Crystal record: CaMgBiH (P4/nmm)

CaMgBiH was modelled from BaMgBiH (P4/nmm; itself a constructed crystal) by replacing Ba by Ca.

We optimised the atoms and lattice with plane-wave r2SCAN in our DFT code, keeping the symmetry. For comparison we relaxed it with the hybrid HSE06 (our DFT code), PBEsol (our DFT code) and the machine-learned potential SevenNet-l3i5.

Computing times, on virtual CPUs of a shared AMD EPYC server
Method | k-points | One run
r2SCAN (our DFT code) | 9×9×5 | 48 s on 1 CPU
PBEsol (our DFT code) | 9×9×5 | 35 s on 1 CPU
rSCAN (VASP) | 9×9×5 | not given
HSE06 (our DFT code) | 9×9×5 | 35 s on 8 CPUs
SevenNet-l3i5 | n/a | under 1 s on 1 CPU
One run is the wall time to compute the 8-atom cell from scratch, at fixed geometry with those k-points, plus any analysis of its bands, orbitals and charges, which differs between methods.

Spin-orbit coupling is left out of the properties listed below, though the crystal holds Bi.

{"space_group": "P4/nmm (No. 129, origin choice 1)", "abc_angstrom": [4.43, 4.43, 8.98], "angles": [90, 90, 90], "sites": [["H", "2b", 0, 0, 0.5], ["Mg", "2a", 0, 0, 0], ["Ca", "2c", 0.5, 0, 0.3889], ["Bi", "2c", 0, 0.5, 0.2111]]}

Band gap (eV): r2SCAN gives 0.48, HSE06 gives 0.55, PBEsol gives 0.00
Formation energy (eV/atom): r2SCAN gives −0.638, HSE06 gives −0.607, PBEsol gives −0.562, SevenNet-l3i5 gives −0.492
Volume per atom (Å³): r2SCAN gives 22.03, HSE06 gives 22.03, PBEsol gives 21.29, SevenNet-l3i5 gives 22.83
Bulk modulus (GPa): HSE06 gives 39, PBEsol gives 40, SevenNet-l3i5 gives 32
Harmonic-mean electron mass (m_e): r2SCAN gives 0.352, HSE06 gives 0.329
Harmonic-mean hole mass (m_e): r2SCAN gives 0.24, HSE06 gives 0.23
Shear modulus (GPa): HSE06 gives 24, PBEsol gives 26, SevenNet-l3i5 gives 9
Debye temperature from elasticity (K): HSE06 gives 254, PBEsol gives 264, SevenNet-l3i5 gives 158

In r2SCAN the gap is indirect; the valence edge is mainly Bi p and H s; the conduction edge is mainly Ca s and Mg p.

At 0 K, r2SCAN finds no imaginary vibration at the zone centre.